Relaxed crystal structures

YCoSn (Pnma), relaxed in PBE:
{"group": "Pnma", "cell": {"a": 7.272, "b": 4.583, "c": 7.377}, "sites": [["Y", "4c", -0.0224, 0.25, 0.7016], ["Co", "4c", 0.1607, 0.25, 0.0624], ["Sn", "4c", 0.7983, 0.25, 0.1053]]}

LiCoN (Pnma), relaxed in r2SCAN:
{"group": "Pnma", "cell": {"a": 6.715, "b": 3.4, "c": 4.818}, "sites": [["Li", "4c", 0.1132, 0.25, 0.546], ["Co", "4c", 0.133, 0.25, 0.0409], ["N", "4c", 0.8724, 0.25, 0.212]]}

BaCoN (Cmcm), relaxed in r2SCAN:
{"group": "Cmcm", "cell": {"a": 5.594, "b": 9.416, "c": 4.889}, "sites": [["Ba", "4c", 0, 0.6862, 0.25], ["Co", "4a", 0, 0, 0], ["N", "4c", 0, 0.1405, 0.25]]}

BaCoN (P63/mmc), relaxed in r2SCAN:
{"group": "P6_3/mmc", "cell": {"a": 4.882, "c": 6.998}, "sites": [["Ba", "2c", "1/3", "2/3", 0.25], ["Co", "2a", 0, 0, 0], ["N", "2b", 0, 0, 0.25]]}

KCoN (P63/mmc), relaxed in r2SCAN:
{"group": "P6_3/mmc", "cell": {"a": 5.105, "c": 6.907}, "sites": [["K", "2c", "1/3", "2/3", 0.25], ["Co", "2a", 0, 0, 0], ["N", "2b", 0, 0, 0.25]]}

LaCoC (P63/mmc), relaxed in r2SCAN:
{"group": "P6_3/mmc", "cell": {"a": 4.498, "c": 7.185}, "sites": [["La", "2c", "1/3", "2/3", 0.25], ["Co", "2a", 0, 0, 0], ["C", "2b", 0, 0, 0.25]]}

LaCoN (P63/mmc), relaxed in r2SCAN:
{"group": "P6_3/mmc", "cell": {"a": 4.387, "c": 7.117}, "sites": [["La", "2c", "1/3", "2/3", 0.25], ["Co", "2a", 0, 0, 0], ["N", "2b", 0, 0, 0.25]]}

MnCoSi (Pnma), relaxed in PBE:
{"group": "Pnma", "cell": {"a": 5.712, "b": 3.652, "c": 6.858}, "sites": [["Mn", "4c", 0.0285, 0.25, 0.6829], ["Co", "4c", 0.1575, 0.25, 0.0585], ["Si", "4c", 0.7661, 0.25, 0.1248]]}

ZrCoSn (P-62m), relaxed in PBE:
{"group": "P-62m", "cell": {"a": 7.139, "c": 3.611}, "sites": [["Zr", "3f", 0.3978, 0, 0], ["Co", "1a", 0, 0, 0], ["Co", "2d", "1/3", "2/3", 0.5], ["Sn", "3g", 0.7345, 0, 0.5]]}
